Relaxed crystal structures

CoBe2 (Cmmm), relaxed in r2SCAN:
{"group": "Cmmm", "cell": {"a": 3.523, "b": 10.607, "c": 2.69}, "sites": [["Be", "2a", 0, 0, 0], ["Be", "4i", 0, 0.3251, 0], ["Co", "4j", 0, 0.1559, 0.5], ["Be", "2c", 0.5, 0, 0.5]]}

Fe2CoSi3 (Cmmm), relaxed in r2SCAN:
{"group": "Cmmm", "cell": {"a": 3.904, "b": 11.746, "c": 2.704}, "sites": [["Si", "2a", 0, 0, 0], ["Si", "4i", 0, 0.3314, 0], ["Fe", "4j", 0, 0.1646, 0.5], ["Co", "2c", 0.5, 0, 0.5]]}

MnFe2Si3 (Cmmm), relaxed in r2SCAN:
{"group": "Cmmm", "cell": {"a": 3.888, "b": 11.656, "c": 2.72}, "sites": [["Si", "2a", 0, 0, 0], ["Si", "4i", 0, 0.3332, 0], ["Fe", "4j", 0, 0.1684, 0.5], ["Mn", "2c", 0.5, 0, 0.5]]}

Mn6Fe12Si18H (Pm), no spin, relaxed in r2SCAN:
{"group": "Pm", "cell": {"a": 7.756, "b": 8.234, "c": 6.15, "beta": 108.42}, "sites": [["Si", "1a", 0, 0, 0], ["Si", "1a", 0.5038, 0, 0.0258], ["Si", "1a", 0.1743, 0, 0.6997], ["Si", "1a", 0.6704, 0, 0.6941], ["Si", "1a", 0.8233, 0, 0.3574], ["Si", "1a", 0.3421, 0, 0.3577], ["Si", "2c", 0.004, 0.3347, 0.0237], ["Si", "2c", 0.5044, 0.333, 0.0256], ["Si", "2c", 0.1722, 0.335, 0.6973], ["Si", "2c", 0.6716, 0.3335, 0.6946], ["Si", "2c", 0.8359, 0.3354, 0.3549], ["Si", "2c", 0.3382, 0.3355, 0.3574], ["Fe", "2c", 0.0922, 0.1757, 0.3677], ["Fe", "2c", 0.5869, 0.1686, 0.3635], ["Fe", "2c", 0.9186, 0.1675, 0.6813], ["Fe", "2c", 0.4204, 0.1662, 0.6891], ["Fe", "1b", 0.089, 0.5, 0.3634], ["Fe", "1b", 0.5885, 0.5, 0.3635], ["Fe", "1b", 0.9191, 0.5, 0.6867], ["Fe", "1b", 0.4205, 0.5, 0.6885], ["Mn", "2c", 0.2531, 0.1666, 0.0275], ["Mn", "2c", 0.7569, 0.1659, 0.027], ["Mn", "1b", 0.2546, 0.5, 0.0251], ["Mn", "1b", 0.7536, 0.5, 0.0243], ["H", "1a", 0.0412, 0, 0.305]]}

Fe2NiSi3 (Cmmm), relaxed in r2SCAN:
{"group": "Cmmm", "cell": {"a": 3.844, "b": 11.723, "c": 2.812}, "sites": [["Si", "2a", 0, 0, 0], ["Si", "4i", 0, 0.3272, 0], ["Fe", "4j", 0, 0.1613, 0.5], ["Ni", "2c", 0.5, 0, 0.5]]}

Co3BeSi2 (Cmmm), relaxed in r2SCAN:
{"group": "Cmmm", "cell": {"a": 3.803, "b": 11.407, "c": 2.713}, "sites": [["Be", "2a", 0, 0, 0], ["Si", "4i", 0, 0.3378, 0], ["Co", "4j", 0, 0.1683, 0.5], ["Co", "2c", 0.5, 0, 0.5]]}

FeCo2BeSi2 (Cmmm), relaxed in r2SCAN:
{"group": "Cmmm", "cell": {"a": 3.768, "b": 11.321, "c": 2.742}, "sites": [["Be", "2a", 0, 0, 0], ["Si", "4i", 0, 0.3397, 0], ["Co", "4j", 0, 0.1703, 0.5], ["Fe", "2c", 0.5, 0, 0.5]]}

MnCo2Si3 (Cmmm), relaxed in r2SCAN:
{"group": "Cmmm", "cell": {"a": 3.858, "b": 11.681, "c": 2.772}, "sites": [["Si", "2a", 0, 0, 0], ["Si", "4i", 0, 0.3358, 0], ["Co", "4j", 0, 0.1695, 0.5], ["Mn", "2c", 0.5, 0, 0.5]]}

FeCo2Si3 (Cmmm), relaxed in r2SCAN:
{"group": "Cmmm", "cell": {"a": 3.874, "b": 11.691, "c": 2.752}, "sites": [["Si", "2a", 0, 0, 0], ["Si", "4i", 0, 0.3356, 0], ["Co", "4j", 0, 0.1694, 0.5], ["Fe", "2c", 0.5, 0, 0.5]]}

TiSi2 (Cmmm), relaxed in r2SCAN:
{"group": "Cmmm", "cell": {"a": 3.529, "b": 14.204, "c": 3.49}, "sites": [["Si", "2a", 0, 0, 0], ["Si", "4i", 0, 0.3062, 0], ["Ti", "4j", 0, 0.1497, 0.5], ["Si", "2c", 0.5, 0, 0.5]]}

FeCo2Si3 (Pnma), relaxed in r2SCAN:
{"group": "Pnma", "cell": {"a": 5.374, "b": 8.689, "c": 5.957}, "sites": [["Fe", "4c", 0.0045, 0.25, 0.1934], ["Co", "8d", 0.0059, 0.5832, 0.1949], ["Si", "4c", 0.1847, 0.25, 0.5606], ["Si", "8d", 0.1872, 0.5834, 0.5582]]}
